Relaxed structures from a DFT study of C at the Σ5 (310)[001] symmetric tilt grain boundary in bcc Mo

They can include metastable forms and reference structures, such as a clean host or a free molecule. Learned potentials proposed many of the starting structures, and made any amorphous part.

A slab (CMo130), relaxed in r2SCAN with the first 15 atoms held:
131
Lattice="7.8769 4.9818 0 -7.8769 4.9818 0 0 0 37.72" pbc="T T F"
Mo -1.161 1.522 17.173
Mo 1.989 1.522 17.173
Mo -2.737 6.504 17.173
Mo 0.414 6.504 17.173
Mo 3.565 6.504 17.173
Mo -4.721 4.457 18.357
Mo -1.57 4.457 18.357
Mo 1.581 4.457 18.357
Mo 4.732 4.457 18.357
Mo 0.005 9.439 18.357
Mo -1.973 1.498 19.564
Mo 1.178 1.498 19.564
Mo -3.548 6.48 19.564
Mo -0.397 6.48 19.564
Mo 2.754 6.48 19.564
C 1.903 2.666 5.6
Mo 0.341 3.533 6.414
Mo 3.468 3.531 6.415
Mo -2.781 3.415 6.497
Mo 1.903 8.345 6.479
Mo -1.292 8.398 6.499
Mo 1.899 1.431 7.264
Mo -1.236 1.584 7.32
Mo 0.317 6.535 7.281
Mo 3.481 6.535 7.281
Mo -2.845 6.564 7.319
Mo -4.394 4.479 8.242
Mo 0.315 9.46 8.242
Mo -1.281 4.535 8.276
Mo 1.898 4.523 8.272
Mo 5.079 4.536 8.278
Mo 0.323 2.501 9.249
Mo 3.478 2.501 9.25
Mo -2.815 2.498 9.296
Mo -1.26 7.48 9.296
Mo 1.901 7.483 9.292
Mo -5.976 5.491 10.254
Mo -2.823 5.484 10.265
Mo 0.318 5.492 10.268
Mo 3.484 5.492 10.269
Mo 6.625 5.483 10.265
Mo -4.401 3.51 11.27
Mo -1.248 3.502 11.275
Mo 1.902 3.503 11.262
Mo 5.051 3.503 11.274
Mo 0.327 8.492 11.271
Mo 0.326 1.519 12.262
Mo -4.409 6.501 12.262
Mo -1.255 6.495 12.268
Mo 1.896 6.497 12.262
Mo 5.048 6.496 12.268
Mo -5.981 4.503 13.259
Mo -2.83 4.505 13.259
Mo 0.322 4.505 13.258
Mo 3.468 4.505 13.258
Mo 6.622 4.504 13.26
Mo -1.25 2.519 14.249
Mo 1.898 2.514 14.245
Mo -2.83 7.5 14.249
Mo 0.324 7.501 14.252
Mo 3.474 7.5 14.251
Mo -1.248 5.491 15.25
Mo 1.904 5.49 15.245
Mo 0.33 0.511 15.25
Mo -4.399 5.492 15.251
Mo 5.056 5.492 15.251
Mo 0.311 3.52 16.249
Mo 3.461 3.519 16.249
Mo -1.265 8.501 16.25
Mo 1.886 8.501 16.248
Mo -2.84 3.52 16.25
Mo -3.455 3.494 20.468
Mo -0.304 3.494 20.467
Mo 2.846 3.494 20.467
Mo -1.88 8.476 20.467
Mo 1.271 8.475 20.467
Mo -0.318 0.481 21.474
Mo -5.045 5.463 21.473
Mo -1.894 5.463 21.474
Mo 1.257 5.463 21.474
Mo 4.408 5.463 21.474
Mo -1.887 2.494 22.485
Mo 1.264 2.494 22.485
Mo -3.463 7.476 22.485
Mo -0.312 7.476 22.485
Mo 2.839 7.476 22.485
Mo -6.609 4.48 23.461
Mo -3.458 4.48 23.461
Mo -0.307 4.48 23.461
Mo 2.844 4.48 23.461
Mo 5.994 4.48 23.461
Mo -0.308 1.489 24.459
Mo -5.034 6.471 24.459
Mo -1.883 6.471 24.459
Mo 1.268 6.471 24.459
Mo 4.419 6.471 24.459
Mo -5.041 3.487 25.462
Mo -1.89 3.487 25.462
Mo 1.261 3.487 25.462
Mo 4.412 3.487 25.462
Mo -0.314 8.469 25.462
Mo -6.615 5.473 26.452
Mo -3.464 5.473 26.452
Mo -0.314 5.473 26.452
Mo 2.837 5.473 26.452
Mo 5.988 5.473 26.452
Mo -3.459 2.473 27.462
Mo -0.309 2.473 27.462
Mo 2.842 2.473 27.462
Mo -1.884 7.455 27.462
Mo 1.267 7.455 27.462
Mo -5.034 4.469 28.43
Mo -1.883 4.469 28.43
Mo 1.267 4.469 28.43
Mo 4.418 4.469 28.43
Mo -0.308 9.451 28.43
Mo -1.884 1.494 29.476
Mo 1.267 1.494 29.476
Mo -3.459 6.476 29.476
Mo -0.308 6.476 29.476
Mo 2.842 6.476 29.476
Mo -3.464 3.541 30.438
Mo -0.313 3.541 30.438
Mo 2.838 3.541 30.438
Mo -1.889 8.523 30.438
Mo 1.262 8.523 30.438
Mo -0.309 0.397 31.228
Mo -5.035 5.379 31.228
Mo -1.884 5.378 31.228
Mo 1.267 5.379 31.228
Mo 4.418 5.379 31.228

A slab (CMo130), relaxed in r2SCAN with the first 15 atoms held:
131
Lattice="7.8769 4.9818 0 -7.8769 4.9818 0 0 0 37.72" pbc="T T F"
Mo -1.161 1.522 17.173
Mo 1.989 1.522 17.173
Mo -2.737 6.504 17.173
Mo 0.414 6.504 17.173
Mo 3.565 6.504 17.173
Mo -4.721 4.457 18.357
Mo -1.57 4.457 18.357
Mo 1.581 4.457 18.357
Mo 4.732 4.457 18.357
Mo 0.005 9.439 18.357
Mo -1.973 1.498 19.564
Mo 1.178 1.498 19.564
Mo -3.548 6.48 19.564
Mo -0.397 6.48 19.564
Mo 2.754 6.48 19.564
C 5.05 3.294 6.235
Mo 3.129 3.739 6.32
Mo -0.904 8.713 6.321
Mo 0.305 3.326 6.463
Mo -2.826 3.472 6.506
Mo 1.923 8.31 6.463
Mo -1.254 1.536 7.292
Mo 1.868 1.541 7.286
Mo 0.356 6.522 7.285
Mo 3.478 6.519 7.29
Mo -2.829 6.552 7.334
Mo -4.405 4.495 8.245
Mo -1.248 4.495 8.244
Mo 5.049 4.506 8.193
Mo 1.87 4.524 8.328
Mo 0.352 9.505 8.327
Mo 3.464 2.511 9.224
Mo -1.239 7.492 9.226
Mo -2.826 2.493 9.292
Mo 0.329 2.489 9.299
Mo 1.895 7.471 9.299
Mo -5.956 5.496 10.28
Mo -2.826 5.493 10.256
Mo 0.305 5.496 10.28
Mo 3.48 5.489 10.272
Mo 6.624 5.489 10.273
Mo 5.053 3.506 11.248
Mo -4.397 3.507 11.27
Mo -1.251 3.508 11.269
Mo 1.904 3.507 11.28
Mo 0.325 8.489 11.28
Mo -4.403 6.501 12.245
Mo -1.256 6.501 12.246
Mo 0.322 1.514 12.273
Mo 1.895 6.495 12.273
Mo 5.047 6.496 12.268
Mo -5.98 4.503 13.262
Mo -2.83 4.504 13.257
Mo 0.321 4.503 13.263
Mo 3.475 4.502 13.259
Mo 6.619 4.502 13.258
Mo -1.252 2.519 14.249
Mo -2.827 7.503 14.244
Mo 3.476 7.501 14.25
Mo 1.899 2.516 14.251
Mo 0.324 7.499 14.252
Mo -4.396 5.494 15.246
Mo -1.248 5.493 15.247
Mo 5.055 5.492 15.248
Mo 0.33 0.509 15.253
Mo 1.904 5.49 15.252
Mo -2.84 3.521 16.249
Mo 0.312 3.519 16.25
Mo 3.463 3.519 16.248
Mo -1.265 8.501 16.248
Mo 1.886 8.501 16.25
Mo -3.456 3.494 20.467
Mo -0.305 3.494 20.466
Mo 2.846 3.494 20.467
Mo -1.88 8.476 20.467
Mo 1.271 8.476 20.467
Mo -0.319 0.481 21.474
Mo -5.045 5.463 21.474
Mo -1.894 5.463 21.474
Mo 1.257 5.463 21.474
Mo 4.407 5.463 21.474
Mo -1.888 2.494 22.485
Mo 1.263 2.494 22.485
Mo -3.463 7.476 22.485
Mo -0.312 7.476 22.485
Mo 2.839 7.476 22.485
Mo -6.609 4.48 23.461
Mo -3.458 4.48 23.461
Mo -0.308 4.48 23.461
Mo 2.843 4.48 23.461
Mo 5.994 4.48 23.461
Mo -0.308 1.489 24.459
Mo -5.035 6.471 24.459
Mo -1.884 6.471 24.46
Mo 1.267 6.471 24.46
Mo 4.418 6.471 24.459
Mo -5.042 3.487 25.462
Mo -1.891 3.487 25.462
Mo 1.26 3.487 25.462
Mo 4.411 3.487 25.462
Mo -0.315 8.469 25.462
Mo -6.616 5.473 26.452
Mo -3.465 5.473 26.452
Mo -0.315 5.473 26.452
Mo 2.836 5.473 26.452
Mo 5.987 5.473 26.452
Mo -3.46 2.473 27.462
Mo -0.31 2.473 27.462
Mo 2.841 2.473 27.462
Mo -1.885 7.455 27.462
Mo 1.266 7.455 27.462
Mo -5.035 4.468 28.43
Mo -1.884 4.468 28.43
Mo 1.266 4.468 28.431
Mo 4.417 4.468 28.431
Mo -0.309 9.45 28.431
Mo -1.885 1.493 29.476
Mo 1.266 1.494 29.476
Mo -3.46 6.475 29.476
Mo -0.31 6.475 29.476
Mo 2.841 6.475 29.476
Mo -3.465 3.541 30.438
Mo -0.314 3.541 30.438
Mo 2.836 3.541 30.438
Mo -1.89 8.523 30.438
Mo 1.261 8.523 30.438
Mo -0.31 0.396 31.229
Mo -5.036 5.378 31.229
Mo -1.885 5.378 31.229
Mo 1.266 5.378 31.229
Mo 4.416 5.378 31.229
